Relaxed structures from a DFT study of interstitial H near the interface of amorphous HfO2 on amorphous InGa3Zn2O8

They can include metastable forms and reference structures, such as a clean host or a free molecule. Learned potentials proposed many of the starting structures, and made any amorphous part.

A periodic cell (Ga30HHf40In10O160Zn20, net moment 1 μB), relaxed in r2SCAN:
261
Lattice="11 0 0 0 11 0 0 0 25.96" pbc="T T T"
O 6.279 8.38 0.004
Ga 0.858 4.821 0.211
O 0.643 1.335 0.396
Ga 1.811 9.356 0.56
O 4.517 5.731 0.736
O 4.285 10.98 0.665
O 0.497 8.082 0.841
O 3.443 8.446 0.909
Zn 4.774 1.878 0.99
O 10.273 5.83 0.955
In 9.742 2.422 1.1
O 7.713 9.948 1.299
Zn 7.288 0.835 1.703
O 1.831 5.507 1.681
O 7.181 5.853 1.707
Zn 7.081 7.963 1.776
In 9.799 9.796 1.815
O 1.054 10.368 1.95
Ga 1.415 1.293 2.14
O 6.223 2.612 2.139
Zn 5.71 4.565 2.074
Ga 4.503 9.762 2.092
O 3.169 2.023 2.189
Ga 0.508 6.773 2.272
O 9.025 7.773 2.338
O 0.6 3.039 2.387
O 9.344 0.843 2.471
Ga 8.896 5.604 2.527
In 3.472 6.757 2.459
O 8.902 3.715 2.555
Zn 2.637 3.836 2.709
O 5.233 8.069 2.858
O 5.783 0.045 2.977
O 1.718 7.85 3.155
O 4.246 4.895 3.38
O 3.356 10.156 3.488
Zn 7.552 2.859 3.619
O 10.592 5.799 3.566
Zn 4.066 1.001 3.709
Ga 1.512 9.655 3.736
Ga 0.169 4.071 3.892
O 10.314 9.63 3.982
O 1.18 0.757 4.072
O 8.174 6.04 4.287
In 10.089 0.787 4.503
In 9.063 7.94 4.489
Ga 6.753 10.639 4.467
O 1.903 4.268 4.574
Ga 5.448 7.871 4.713
O 7.103 8.874 4.695
O 8.024 0.964 4.935
O 3.473 6.894 4.878
O 10.242 2.961 5.032
O 6.609 3.545 5.1
Ga 3.474 5.045 5.169
O 3.69 1.968 5.268
Ga 7.216 5.179 5.549
O 1.625 9.316 5.598
O 5.892 6.422 5.719
O 5.87 0.233 5.971
In 1.909 1.244 6.021
Ga 2.76 8.018 6.129
Zn 5.067 2.894 6.173
O 4.577 8.683 6.345
O 9.738 7.895 6.455
O 10.817 0.324 6.555
Zn 0.014 9.315 6.681
Ga 7.455 1.101 6.763
Ga 10.444 3.394 6.802
O 4.08 4.521 6.846
Ga 4.743 10.373 7.111
O 1.058 2.652 7.314
O 10.534 5.143 7.293
O 7.936 5.184 7.274
O 3.036 0.015 7.397
Zn 5.658 7.222 7.415
O 6.313 2.314 7.573
O 9.09 2.309 7.568
Ga 9.119 6.611 7.62
O 2.037 7.425 7.712
O 8.315 10.748 7.779
Ga 9.929 0.623 8.208
O 7.405 7.641 8.23
Zn 0.929 5.876 8.277
O 5.78 10.4 8.614
In 7.692 3.598 8.672
O 0.391 9.821 8.658
Ga 4.207 4.658 8.781
O 4.548 6.648 8.886
Ga 7.446 9.415 8.854
Ga 2.198 10.334 8.899
Zn 1.768 2.657 9.023
O 3.77 2.86 9.149
Zn 5.464 1.524 9.176
O 10.204 6.901 9.208
Ga 2.852 7.386 9.451
O 6.013 4.614 9.591
O 2.369 5.461 9.599
O 3.464 9.173 9.571
O 1.949 0.774 9.972
O 9.912 1.005 10.04
Ga 10.719 8.693 10.014
O 7.178 2.038 10.08
O 8.944 9.33 10.129
In 6.328 6.637 10.188
O 8.866 4.158 10.439
O 6.425 8.829 10.484
O 1.339 7.841 10.599
Ga 9.558 5.87 10.673
Ga 4.866 9.885 10.675
O 4.841 0.707 10.786
O 1.131 3.142 10.762
Ga 8.307 0.922 11.011
Zn 0.492 0.452 11.148
In 3.314 1.999 11.208
O 8.151 6.856 11.185
Ga 1.843 4.807 11.414
Zn 7.209 3.466 11.538
O 3.542 4.029 11.686
O 10.977 5.328 11.685
Ga 7.953 8.8 11.688
O 5.076 6.694 11.862
O 0.085 9.611 11.855
In 10.262 3.144 12.013
O 7.69 10.675 12.21
O 4.512 9.374 12.39
O 8.339 2.101 12.496
Ga 4.731 5.073 12.522
Ga 1.137 8.049 12.493
O 10.971 1.295 12.823
O 2.107 6.332 12.82
O 2.804 0.944 12.927
O 6.234 4.131 12.967
Zn 5.686 8.063 13.194
O 1.282 3.73 13.331
O 10.584 7.418 13.4
O 7.59 8.241 13.382
Zn 10.364 10.407 13.466
Zn 3.455 10.227 13.636
O 9.702 4.201 13.804
Hf 0.24 5.529 13.866
Hf 7.403 0.806 14.081
Hf 1.554 1.95 14.099
O 2.102 8.627 14.062
O 4.292 5.25 14.368
Zn 8.914 7.454 14.537
O 5.715 2.026 14.693
Hf 3.17 6.93 14.711
O 8.913 10.678 14.73
Hf 5.73 4.019 15.034
O 4.908 7.951 14.969
O 0.522 10.797 15.051
O 8.455 2.14 15.328
O 6.112 10.618 15.266
O 1.649 5.676 15.362
O 3.023 2.449 15.496
O 3.293 10.583 15.531
O 7.317 5.07 15.58
O 10.058 5.963 15.606
O 0.391 2.198 15.757
Hf 9.12 4.093 15.8
Hf 9.93 0.854 16.1
Hf 4.591 0.997 16.108
O 7.934 7.886 16.157
Hf 1.559 9.467 16.153
Hf 6.15 8.867 16.427
O 2.685 7.675 16.606
O 10.98 8.12 16.699
O 5.394 3.941 17.017
O 10.946 4.129 17.047
Hf 1.817 2.998 17.15
Hf 0.671 6.217 17.073
O 10.106 10.393 17.498
O 5.938 1.212 17.605
O 5.456 7.193 17.55
O 8.424 4.283 17.71
Hf 9.121 8.5 17.735
Hf 6.832 5.64 17.791
O 9.502 1.849 17.872
O 3.482 1.878 17.891
O 4.931 9.72 17.93
O 7.482 9.71 17.893
O 2.154 10.094 17.896
O 2.171 4.837 18.01
Hf 3.661 8.101 18.444
O 1.028 1.79 18.558
O 8.221 6.854 18.675
Hf 5.265 2.847 18.794
Hf 10.04 3.66 18.891
O 10.736 5.774 18.896
O 1.636 7.535 18.999
Hf 10.047 0.438 19.246
Hf 6.394 10.943 19.207
Hf 2.657 0.502 19.323
O 6.044 4.785 19.403
O 10.123 8.431 19.535
O 3.819 6.474 19.683
O 6.906 2.101 19.787
Hf 1.768 5.636 19.914
O 4.615 0.933 19.991
O 3.243 9.435 20.116
O 8.346 10.812 20.118
O 0.742 10.786 20.158
O 0.711 3.912 20.314
O 8.833 4.533 20.256
O 4.174 3.436 20.428
Hf 9.445 6.499 20.441
O 9.835 2.1 20.462
Hf 0.919 8.778 20.53
O 6.128 9.733 20.91
O 2.339 1.601 21.143
Hf 4.737 5.315 21.166
Hf 7.62 3.237 21.284
O 0.393 6.782 21.271
O 8.031 7.672 21.311
Hf 0.539 2.315 21.535
O 2.646 5.554 21.738
Hf 8.087 9.623 21.804
Hf 4.399 9.038 21.86
O 10.214 9.423 21.909
Hf 4.202 2.002 21.993
O 6.637 4.886 21.968
O 5.292 7.163 22.017
O 2.333 8.341 22.145
O 6.224 2.128 22.498
O 9.134 5.709 22.478
O 4.234 10.955 22.521
H 1.581 9.781 22.587
O 8.708 2.797 22.939
O 4.242 3.961 22.901
Hf 7.23 6.661 22.942
O 0.489 3.506 23.125
Hf 1.609 6.678 23.089
O 0.361 0.977 23.248
O 7.165 8.7 23.475
O 8.659 10.75 23.47
Hf 10.693 10.131 23.7
Hf 9.651 4.367 23.871
O 3.16 1.703 24.014
O 0.346 8.166 23.954
O 4.269 8.918 24.015
Hf 7.105 2.19 24.401
O 3.098 6.336 24.406
O 0.303 5.766 24.533
O 5.788 5.95 24.463
Hf 3.931 10.858 24.558
O 6.075 0.299 24.691
Hf 1.264 2.167 24.67
O 8.465 6.604 24.739
Hf 4.142 4.463 24.786
O 8.01 3.939 25.038
O 1.923 10.303 24.968
Hf 7.506 9.94 25.128
O 5.42 2.984 25.4
Hf 4.628 7.446 25.351
Hf 10.193 7.353 25.391
O 10.661 3.48 25.527
O 2.326 3.812 25.48
O 9.616 9.411 25.475
Zn 7.201 5.492 25.807
O 8.212 1.289 25.887

A periodic cell (Ga30HHf40In10O160Zn20, charge +1), relaxed in r2SCAN:
261
Lattice="11 0 0 0 11 0 0 0 25.96" pbc="T T T"
O 0.665 1.296 0.342
Ga 0.837 4.794 0.253
Ga 1.812 9.316 0.523
O 4.51 5.725 0.709
O 4.25 10.982 0.653
O 0.582 7.971 0.77
O 3.461 8.446 0.899
Zn 4.746 1.887 0.991
O 10.251 5.792 0.966
In 9.706 2.419 1.089
O 7.663 9.953 1.327
Zn 7.253 0.847 1.712
O 1.826 5.48 1.705
O 7.171 5.855 1.707
Zn 7.072 7.955 1.798
In 9.762 9.819 1.835
O 1.021 10.329 1.897
Ga 1.394 1.275 2.11
O 6.209 2.604 2.13
Zn 5.718 4.561 2.106
Ga 4.487 9.762 2.09
O 3.145 2.015 2.178
O 0.569 3.024 2.347
Ga 0.498 6.758 2.277
O 9.053 7.781 2.3
O 9.327 0.85 2.463
Ga 8.884 5.573 2.53
In 3.459 6.756 2.458
O 8.866 3.693 2.553
Zn 2.647 3.823 2.714
O 5.22 8.067 2.854
O 5.748 0.047 2.979
O 1.695 7.848 3.149
O 4.242 4.902 3.374
O 3.321 10.155 3.462
Zn 7.539 2.828 3.642
O 10.576 5.777 3.564
Zn 4.036 0.992 3.711
Ga 1.484 9.652 3.72
Ga 0.173 4.052 3.877
O 1.16 0.744 4.034
O 10.299 9.636 3.976
O 8.152 6.052 4.266
In 10.076 0.794 4.504
In 9.063 7.937 4.477
Ga 6.737 10.642 4.46
O 1.903 4.253 4.557
Ga 5.444 7.875 4.709
O 7.102 8.877 4.662
O 8.005 0.982 4.916
O 3.456 6.895 4.869
O 10.244 2.956 5.024
O 6.573 3.562 5.082
Ga 3.464 5.049 5.168
O 3.669 1.958 5.267
Ga 7.203 5.185 5.54
O 1.615 9.325 5.585
O 5.882 6.43 5.716
O 5.866 0.233 5.968
In 1.891 1.219 6.013
Ga 2.752 8.028 6.12
Zn 5.047 2.89 6.174
O 4.571 8.689 6.329
O 9.735 7.894 6.441
O 10.81 0.321 6.538
Zn 0.011 9.311 6.683
Ga 7.449 1.103 6.761
Ga 10.445 3.396 6.798
O 4.067 4.522 6.842
Ga 4.737 10.375 7.11
O 1.05 2.636 7.311
O 10.534 5.144 7.288
O 7.936 5.188 7.257
O 3.029 0.009 7.395
Zn 5.654 7.23 7.413
O 6.309 2.321 7.564
O 9.085 2.31 7.556
Ga 9.116 6.614 7.611
O 2.031 7.441 7.707
O 8.317 10.751 7.768
Ga 9.93 0.628 8.203
O 7.403 7.647 8.227
Zn 0.926 5.886 8.272
O 5.781 10.407 8.605
In 7.691 3.605 8.663
O 0.385 9.839 8.654
Ga 4.207 4.666 8.779
Ga 7.444 9.422 8.85
O 4.545 6.653 8.882
Ga 2.197 10.34 8.905
Zn 1.77 2.66 9.016
O 3.77 2.868 9.146
Zn 5.467 1.526 9.17
O 10.201 6.912 9.197
Ga 2.849 7.394 9.446
O 6.015 4.623 9.588
O 2.364 5.472 9.595
O 3.466 9.179 9.573
O 1.954 0.78 9.978
O 9.911 1.019 10.036
Ga 10.715 8.704 10.008
O 7.178 2.049 10.073
O 8.943 9.343 10.126
In 6.329 6.649 10.184
O 8.866 4.17 10.432
O 6.423 8.841 10.484
O 1.334 7.857 10.594
Ga 9.557 5.883 10.665
Ga 4.861 9.89 10.684
O 4.847 0.712 10.784
O 1.127 3.151 10.756
Ga 8.305 0.933 11.005
Zn 0.487 0.468 11.144
In 3.323 2.006 11.202
O 8.153 6.869 11.185
Ga 1.841 4.815 11.405
Zn 7.205 3.478 11.526
O 3.543 4.041 11.678
O 10.978 5.345 11.68
Ga 7.952 8.812 11.685
O 5.075 6.71 11.858
O 0.091 9.63 11.856
In 10.258 3.158 11.996
O 7.693 10.688 12.211
O 4.501 9.386 12.4
O 8.341 2.114 12.492
Ga 4.731 5.087 12.512
Ga 1.141 8.072 12.49
O 10.981 1.315 12.829
O 2.11 6.36 12.82
O 2.826 0.969 12.942
O 6.242 4.154 12.963
Zn 5.684 8.076 13.191
O 1.299 3.764 13.317
O 10.587 7.439 13.4
O 7.585 8.257 13.38
Zn 10.379 10.417 13.471
Zn 3.449 10.243 13.65
O 9.715 4.211 13.799
Hf 0.245 5.551 13.856
Hf 7.416 0.819 14.072
Hf 1.561 1.987 14.079
O 2.101 8.649 14.078
O 4.297 5.266 14.363
Zn 8.915 7.473 14.521
O 5.732 2.047 14.679
Hf 3.174 6.944 14.703
O 8.92 10.688 14.731
Hf 5.74 4.041 15.02
O 4.911 7.971 14.975
O 0.525 10.79 15.068
O 8.471 2.151 15.326
O 6.112 10.637 15.275
O 1.654 5.689 15.358
O 3.035 2.48 15.489
O 7.325 5.087 15.584
O 10.064 5.978 15.606
O 3.302 10.601 15.561
O 0.409 2.202 15.75
Hf 9.128 4.108 15.786
Hf 9.942 0.861 16.093
Hf 4.601 1.03 16.085
O 7.936 7.908 16.147
Hf 1.574 9.477 16.169
Hf 6.15 8.88 16.425
O 2.696 7.68 16.606
O 10.991 8.13 16.707
O 5.413 3.941 17.015
O 10.95 4.135 17.044
Hf 1.825 3.011 17.132
Hf 0.68 6.224 17.065
O 5.472 7.18 17.542
O 10.126 10.4 17.5
O 5.928 1.209 17.606
O 8.436 4.283 17.706
Hf 9.123 8.513 17.711
Hf 6.844 5.632 17.791
O 9.512 1.847 17.878
O 3.482 1.895 17.887
O 7.498 9.734 17.884
O 2.175 10.063 17.949
O 2.177 4.836 18.002
O 4.956 9.684 17.992
Hf 3.684 8.062 18.442
O 1.04 1.794 18.559
O 8.245 6.865 18.67
Hf 5.267 2.856 18.788
Hf 10.042 3.66 18.881
O 10.752 5.774 18.907
O 1.641 7.507 18.976
Hf 10.058 0.44 19.244
Hf 6.402 10.952 19.196
Hf 2.645 0.538 19.307
O 6.066 4.773 19.412
O 10.14 8.469 19.531
O 3.827 6.416 19.657
O 6.899 2.091 19.786
Hf 1.784 5.625 19.904
O 4.6 0.916 19.988
O 8.363 10.811 20.12
O 8.831 4.533 20.244
O 3.235 9.291 20.193
O 0.762 10.797 20.176
O 0.718 3.917 20.327
O 4.167 3.444 20.421
Hf 9.46 6.49 20.428
O 9.828 2.104 20.465
Hf 0.91 8.779 20.465
O 6.172 9.765 20.948
O 2.334 1.618 21.142
Hf 4.743 5.314 21.174
Hf 7.622 3.236 21.275
O 0.428 6.842 21.269
O 8.067 7.688 21.304
Hf 0.528 2.316 21.536
O 2.649 5.649 21.752
Hf 4.484 9.068 21.844
Hf 8.134 9.628 21.807
O 10.275 9.488 21.936
Hf 4.192 2.014 21.988
O 6.645 4.886 21.973
O 5.32 7.175 21.987
O 9.164 5.705 22.445
O 2.234 8.547 22.386
O 6.212 2.134 22.493
O 4.22 10.969 22.513
O 4.215 3.975 22.894
Hf 7.253 6.659 22.927
O 8.684 2.813 22.955
O 0.458 3.509 23.123
Hf 1.53 6.634 23.132
O 0.402 0.933 23.237
H 2.121 9.088 23.198
O 7.233 8.686 23.491
O 8.663 10.76 23.503
Hf 10.626 10.155 23.762
Hf 9.603 4.39 23.907
O 0.241 8.148 23.945
O 3.15 1.697 24.024
O 4.329 8.928 23.997
Hf 7.088 2.183 24.398
O 5.781 5.952 24.439
O 3.07 6.377 24.396
Hf 1.255 2.195 24.65
O 0.286 5.749 24.555
Hf 3.952 10.869 24.553
O 6.057 0.289 24.674
O 8.484 6.473 24.711
Hf 4.131 4.474 24.792
O 1.922 10.152 24.845
O 7.994 3.893 25.096
Hf 7.485 9.945 25.165
Hf 4.636 7.447 25.344
O 5.392 2.978 25.384
Hf 10.154 7.339 25.43
O 10.646 3.462 25.525
O 2.312 3.829 25.471
O 9.589 9.395 25.534
Zn 7.155 5.464 25.812
O 8.187 1.241 25.874
O 6.303 8.355 25.955

A periodic cell (Ga30HHf40In10O160Zn20, charge -1), relaxed in r2SCAN:
261
Lattice="11 0 0 0 11 0 0 0 25.96" pbc="T T T"
Ga 0.886 4.826 0.21
O 0.641 1.296 0.353
Ga 1.817 9.311 0.541
O 4.265 10.973 0.625
O 4.511 5.708 0.686
O 0.687 7.874 0.67
O 10.254 5.759 0.939
O 3.477 8.449 0.896
Zn 4.753 1.873 1.002
In 9.7 2.43 1.105
O 7.654 9.948 1.321
Zn 7.26 0.849 1.733
O 1.837 5.469 1.696
O 7.178 5.866 1.689
Zn 7.087 7.961 1.799
In 9.753 9.845 1.845
O 0.988 10.304 1.887
Ga 1.381 1.271 2.12
O 6.222 2.6 2.108
Ga 4.496 9.766 2.09
O 3.137 2.006 2.158
Zn 5.747 4.553 2.154
O 9.113 7.778 2.231
Ga 0.493 6.747 2.256
O 0.555 3.017 2.354
O 9.296 0.864 2.463
Ga 8.884 5.565 2.53
In 3.453 6.757 2.494
O 8.845 3.696 2.55
Zn 2.655 3.812 2.716
O 5.229 8.063 2.839
O 5.736 0.046 2.977
O 1.673 7.857 3.117
O 4.245 4.9 3.367
O 3.3 10.154 3.434
O 10.576 5.773 3.548
Zn 4.024 0.984 3.713
Zn 7.554 2.785 3.663
Ga 1.464 9.654 3.728
Ga 0.177 4.049 3.884
O 1.159 0.74 4.021
O 10.303 9.644 3.974
O 8.14 6.078 4.239
In 10.076 0.8 4.527
O 1.908 4.25 4.547
In 9.087 7.941 4.471
Ga 6.742 10.653 4.461
O 7.125 8.884 4.628
Ga 5.468 7.894 4.703
O 7.995 1.014 4.912
O 3.43 6.886 4.859
O 10.226 2.971 5.027
O 6.547 3.592 5.04
Ga 3.469 5.043 5.178
O 3.677 1.973 5.253
Ga 7.204 5.196 5.523
O 1.613 9.316 5.586
O 5.874 6.435 5.704
O 5.88 0.219 5.984
In 1.9 1.237 6.019
Ga 2.754 8.023 6.127
Zn 5.059 2.9 6.164
O 4.575 8.687 6.327
O 9.737 7.908 6.447
O 10.823 0.339 6.553
Zn 0.011 9.328 6.692
Ga 7.457 1.106 6.772
Ga 10.447 3.407 6.803
O 4.072 4.523 6.857
Ga 4.741 10.369 7.122
O 7.923 5.197 7.246
O 1.075 2.689 7.301
O 10.53 5.166 7.272
O 3.036 0.019 7.403
Zn 5.658 7.229 7.41
O 6.311 2.331 7.563
O 9.098 2.319 7.576
Ga 9.124 6.614 7.606
O 2.042 7.44 7.723
O 8.325 10.759 7.791
Ga 9.941 0.639 8.228
O 7.404 7.646 8.245
Zn 0.942 5.878 8.253
O 5.775 10.405 8.633
In 7.697 3.616 8.657
O 0.385 9.844 8.67
Ga 4.214 4.657 8.788
O 4.559 6.644 8.894
Ga 7.454 9.425 8.86
Ga 2.199 10.339 8.904
Zn 1.763 2.648 9.02
Zn 5.465 1.523 9.169
O 3.773 2.857 9.163
O 10.211 6.91 9.206
Ga 2.862 7.392 9.456
O 6.023 4.604 9.647
O 2.37 5.468 9.608
O 3.469 9.18 9.585
O 1.963 0.774 9.997
Ga 10.722 8.688 10.003
O 9.909 1.038 10.077
O 7.181 2.044 10.069
O 8.956 9.347 10.147
In 6.349 6.649 10.181
O 8.876 4.164 10.456
O 6.437 8.838 10.505
O 1.344 7.856 10.613
Ga 9.569 5.882 10.664
Ga 4.876 9.896 10.668
O 4.88 0.718 10.819
O 1.128 3.142 10.771
Ga 8.288 0.927 11.015
Zn 0.487 0.463 11.155
In 3.335 2 11.199
O 8.168 6.864 11.213
Ga 1.845 4.809 11.392
Zn 7.174 3.483 11.496
O 3.541 4.034 11.706
O 10.989 5.345 11.695
Ga 7.968 8.804 11.693
O 5.092 6.704 11.87
O 0.102 9.635 11.887
In 10.238 3.148 11.976
O 7.705 10.682 12.24
O 4.502 9.378 12.388
O 8.303 2.115 12.512
Ga 4.742 5.081 12.508
Ga 1.148 8.079 12.495
O 2.123 6.364 12.838
O 10.975 1.327 12.852
O 2.829 0.977 12.952
O 6.252 4.149 12.98
Zn 5.69 8.08 13.179
O 1.317 3.77 13.339
O 10.606 7.437 13.423
O 7.588 8.263 13.393
Zn 10.361 10.43 13.472
Zn 3.459 10.252 13.622
O 9.728 4.2 13.815
Hf 0.258 5.541 13.854
Hf 7.423 0.829 14.068
Hf 1.562 1.995 14.078
O 2.116 8.65 14.082
O 4.306 5.254 14.373
Zn 8.936 7.485 14.506
O 5.733 2.041 14.69
Hf 3.183 6.933 14.689
O 8.916 10.699 14.751
Hf 5.749 4.032 15.013
O 4.92 7.959 14.972
O 0.509 10.785 15.078
O 8.476 2.164 15.344
O 6.114 10.631 15.276
O 1.671 5.677 15.36
O 3.044 2.474 15.502
O 3.317 10.596 15.534
O 7.327 5.087 15.602
O 10.082 5.978 15.618
O 0.424 2.192 15.764
Hf 9.142 4.118 15.795
Hf 9.943 0.872 16.104
Hf 4.601 1.019 16.088
O 7.952 7.927 16.123
Hf 1.592 9.479 16.13
Hf 6.16 8.876 16.403
O 2.704 7.666 16.605
O 0.008 8.142 16.69
O 5.43 3.937 17.027
O 10.961 4.126 17.048
Hf 1.831 3.008 17.142
Hf 0.708 6.24 17.053
O 5.476 7.164 17.539
O 10.096 10.412 17.512
O 5.924 1.188 17.612
O 8.446 4.285 17.726
Hf 9.138 8.533 17.683
Hf 6.825 5.603 17.779
O 9.513 1.847 17.899
O 3.486 1.892 17.897
O 7.486 9.714 17.891
O 2.155 10.119 17.891
O 2.194 4.839 18.011
O 4.949 9.675 17.961
Hf 3.694 8.061 18.427
O 1.031 1.813 18.574
O 8.232 6.869 18.623
Hf 5.271 2.828 18.792
Hf 10.056 3.651 18.888
O 10.765 5.769 18.867
O 1.663 7.513 18.971
Hf 6.387 10.915 19.214
Hf 10.053 0.43 19.265
Hf 2.649 0.52 19.31
O 6.076 4.755 19.428
O 10.141 8.45 19.498
O 3.846 6.451 19.699
O 6.914 2.077 19.773
Hf 1.78 5.625 19.914
O 4.611 0.92 19.993
O 3.222 9.4 20.105
O 8.345 10.8 20.123
O 0.767 10.8 20.168
O 0.711 3.917 20.324
O 8.859 4.554 20.279
Hf 9.464 6.546 20.294
O 4.184 3.432 20.429
O 9.81 2.101 20.49
Hf 0.987 8.778 20.503
O 6.135 9.719 20.942
O 2.346 1.629 21.139
Hf 4.752 5.288 21.177
O 0.418 6.816 21.223
Hf 7.634 3.225 21.254
O 8.085 7.662 21.326
Hf 0.535 2.311 21.543
O 2.65 5.572 21.747
Hf 8.12 9.617 21.805
Hf 4.35 9.045 21.861
O 10.273 9.487 21.892
Hf 4.2 1.996 21.999
O 6.71 4.912 21.975
O 5.296 7.162 22.025
O 2.256 8.441 22.187
O 9.364 5.79 22.414
O 6.237 2.124 22.47
O 4.197 10.945 22.501
H 9.848 6.546 22.785
O 4.269 3.971 22.896
Hf 7.15 6.702 22.937
O 8.671 2.899 22.967
O 0.447 3.463 23.145
Hf 1.638 6.736 23.083
O 0.419 0.909 23.215
O 7.242 8.684 23.501
O 8.692 10.736 23.483
Hf 10.67 10.11 23.734
O 0.143 8.086 23.868
O 3.158 1.685 24.003
Hf 9.626 4.347 24.027
O 4.299 8.898 24.002
Hf 7.064 2.161 24.409
O 5.812 5.942 24.448
O 3.119 6.361 24.383
O 0.309 5.752 24.53
Hf 3.896 10.824 24.55
O 6.042 0.277 24.626
O 8.537 6.343 24.629
Hf 1.264 2.15 24.653
Hf 4.135 4.472 24.804
O 1.881 10.198 24.894
O 8.048 3.804 25.224
Hf 7.5 9.982 25.171
O 5.404 2.966 25.364
Hf 4.644 7.444 25.388
O 10.679 3.448 25.534
O 2.325 3.803 25.45
Hf 10.149 7.333 25.46
O 9.61 9.375 25.521
O 8.178 1.163 25.827
Zn 7.169 5.416 25.814
O 6.336 8.341 25.925
